Relaxed crystal structures

Ba2BiInO6 (C2/m), relaxed in r2SCAN:
{"group": "C2/m", "cell": {"a": 10.354, "b": 5.975, "c": 6.016, "beta": 125.47}, "sites": [["Ba", "4i", 0.25, 0, 0.7483], ["In", "2a", 0, 0, 0], ["Bi", "2d", 0, 0.5, 0.5], ["O", "4i", 0.253, 0, 0.2062], ["O", "8j", 0.0247, 0.2528, 0.2784]]}

KBaBiSnO6 (F-43m), relaxed in r2SCAN:
{"group": "F-43m", "cell": {"a": 8.31}, "sites": [["Ba", "4c", 0.25, 0.25, 0.25], ["K", "4d", 0.75, 0.75, 0.75], ["Sn", "4b", 0.5, 0.5, 0.5], ["Bi", "4a", 0, 0, 0], ["O", "24f", 0.2523, 0, 0]]}

Ba4Bi2InGaO12 (R-3), relaxed in r2SCAN:
{"group": "R-3", "cell": {"a": 5.904, "c": 28.89}, "sites": [["Ba", "6c", 0, 0, 0.1237], ["Ba", "6c", 0, 0, 0.3743], ["Ga", "3a", 0, 0, 0], ["In", "3b", 0, 0, 0.5], ["Bi", "6c", 0, 0, 0.2523], ["O", "18f", 0.3241, 0.1832, 0.0399], ["O", "18f", 0.3374, 0.1929, 0.5433]]}

TlBa2BiO6 (P21/c), relaxed in r2SCAN:
{"group": "P2_1/n", "cell": {"a": 6.12, "b": 6.061, "c": 8.563, "beta": 90.21}, "sites": [["Ba", "4e", 0.5039, 0.9854, 0.2498], ["Tl", "2a", 0, 0, 0], ["Bi", "2d", 0, 0, 0.5], ["O", "4e", 0.0637, 0.0081, 0.2578], ["O", "4e", 0.2394, 0.277, 0.9657], ["O", "4e", 0.2797, 0.7629, 0.9653]]}

Ba8Bi4ScGa3O24 (I4/mmm), relaxed in r2SCAN:
{"group": "I4/mmm", "cell": {"a": 8.264, "c": 16.526}, "sites": [["Ba", "16m", 0.2523, 0.2523, 0.1262], ["Sc", "2a", 0, 0, 0], ["Ga", "2b", 0, 0, 0.5], ["Ga", "4d", 0, 0.5, 0.25], ["Bi", "4c", 0, 0.5, 0], ["Bi", "4e", 0, 0, 0.2507], ["O", "8i", 0.2506, 0, 0], ["O", "8j", 0.2568, 0.5, 0], ["O", "4e", 0, 0, 0.1255], ["O", "4e", 0, 0, 0.3778], ["O", "8g", 0, 0.5, 0.1284], ["O", "16n", 0, 0.2559, 0.2504]]}

K4Ba4Bi4HfSn3O24 (I-42m), relaxed in r2SCAN:
{"group": "I-42m", "cell": {"a": 8.309, "c": 16.62}, "sites": [["Ba", "8i", 0.252, 0.252, 0.1259], ["K", "8i", 0.2487, 0.2487, 0.3744], ["Hf", "2a", 0, 0, 0], ["Sn", "2b", 0, 0, 0.5], ["Sn", "4d", 0, 0.5, 0.25], ["Bi", "4c", 0, 0.5, 0], ["Bi", "4e", 0, 0, 0.2497], ["O", "8f", 0.2491, 0, 0], ["O", "8g", 0.2473, 0, 0.5], ["O", "4e", 0, 0, 0.1242], ["O", "4e", 0, 0, 0.3756], ["O", "8h", 0, 0.5, 0.1262], ["O", "16j", -0.0001, 0.2522, 0.2495]]}

K4Ba4Bi4HfSn3O24 (I4mm), relaxed in r2SCAN:
{"group": "I4mm", "cell": {"a": 8.309, "c": 16.681}, "sites": [["Ba", "8c", 0.2513, 0.2513, 0.1255], ["K", "8c", 0.2482, 0.2482, 0.3741], ["Hf", "2a", 0, 0, 0.9972], ["Sn", "2a", 0, 0, 0.4975], ["Sn", "4b", 0, 0.5, 0.2523], ["Bi", "4b", 0, 0.5, 0.9971], ["Bi", "2a", 0, 0, 0.2524], ["Bi", "2a", 0, 0, 0.7529], ["O", "8d", 0.249, 0, 0.0044], ["O", "8d", 0.2473, 0, 0.5059], ["O", "8d", 0.2525, 0, 0.2436], ["O", "8d", 0.252, 0, 0.7444], ["O", "2a", 0, 0, 0.1247], ["O", "2a", 0, 0, 0.3759], ["O", "2a", 0, 0, 0.6245], ["O", "2a", 0, 0, 0.8763], ["O", "4b", 0, 0.5, 0.126], ["O", "4b", 0, 0.5, 0.3735]]}

K4Ba4Bi4HfSn3O24 (Fmmm), relaxed in r2SCAN:
{"group": "Fmmm", "cell": {"a": 11.764, "b": 11.753, "c": 16.649}, "sites": [["Ba", "16n", 0.2517, 0, 0.1257], ["K", "16m", 0, 0.2514, 0.1258], ["Hf", "4a", 0, 0, 0], ["Sn", "4b", 0, 0, 0.5], ["Sn", "8f", 0.25, 0.25, 0.25], ["Bi", "8e", 0.25, 0.25, 0], ["Bi", "8i", 0, 0, 0.2497], ["O", "16o", 0.1276, 0.1214, 0], ["O", "16o", 0.3718, 0.1191, 0], ["O", "32p", 0.1303, 0.122, 0.2495], ["O", "8i", 0, 0, 0.1242], ["O", "8i", 0, 0, 0.3756], ["O", "16j", 0.25, 0.25, 0.1262]]}
